Relaxed surfaces of CaFeO3 (Pnma)

Miller indices refer to the conventional cell with roughly a = 5.3 Å, b = 7.5 Å, c = 5.3 Å. A slab's termination, or an adsorbate's site, needn't be the most stable one. Unless it was free, the lattice is the bulk crystal's, which may come from another functional.

A (010) slab (4 Ca, 4 Fe and 12 O atoms, net moment 15.7 μB), relaxed in r2SCAN with the first 10 atoms held:
20
Lattice="5.287 0 0 0 5.3226 0 0 0 20.8821" pbc="T T F"
O 1.221 1.418 6.276
O 1.422 4.079 6.276
Fe 2.603 2.564 6.518
Fe 0.041 5.225 6.518
O 3.874 1.217 6.714
O 4.057 3.878 6.714
O 0.338 0.056 8.381
Ca 5.252 2.469 8.381
O 2.305 2.717 8.381
Ca 2.679 5.131 8.381
O 3.799 1.164 10.018
O 4.131 3.825 10.018
Fe 0.018 0.008 10.255
Fe 2.625 2.669 10.255
O 1.152 1.499 10.46
O 1.492 4.16 10.46
Ca 2.728 0.17 11.852
Ca 5.202 2.831 11.852
O 2.894 2.598 12.1
O 5.037 5.259 12.1

A (010) slab with H added as an adsorbate (4 Ca, 4 Fe, 1 H and 12 O atoms, net moment 16.6 μB), relaxed in r2SCAN with the first 10 atoms held:
21
Lattice="5.287 0 0 0 5.3226 0 0 0 20.8821" pbc="T T F"
O 2.921 2.594 6.284
O 5.009 5.255 6.284
Ca 2.715 0.197 6.512
Ca 5.216 2.859 6.512
O 1.138 1.515 7.88
O 1.506 4.177 7.88
Fe 0 0 8.131
Fe 2.644 2.661 8.131
O 3.781 1.146 8.381
O 4.149 3.807 8.381
O 0.35 0.013 9.995
O 2.286 2.753 10.004
Ca 2.699 5.128 10.044
Ca 5.234 2.469 10.1
O 3.795 1.135 11.734
O 4.128 3.826 11.745
Fe 2.62 2.563 11.873
Fe 5.265 5.308 11.869
O 1.147 1.487 12.114
O 1.577 4.217 12.418
H 2.215 4.874 12.735

A (010) slab (4 Ca, 4 Fe and 12 O atoms, net moment 15.7 μB), relaxed in r2SCAN with the first 10 atoms held:
20
Lattice="5.287 0 0 0 5.3226 0 0 0 20.8821" pbc="T T F"
O 2.921 2.594 6.284
O 5.009 5.255 6.284
Ca 2.715 0.197 6.512
Ca 5.216 2.859 6.512
O 1.138 1.515 7.88
O 1.506 4.177 7.88
Fe 0 0 8.131
Fe 2.644 2.661 8.131
O 3.781 1.146 8.381
O 4.149 3.807 8.381
O 0.306 0.029 9.942
O 2.337 2.69 9.942
Ca 5.268 2.558 10.199
Ca 2.663 5.219 10.199
O 3.937 1.263 11.715
O 3.994 3.924 11.715
Fe 2.613 2.602 11.851
Fe 0.03 5.263 11.851
O 1.295 1.334 12.032
O 1.348 3.995 12.032
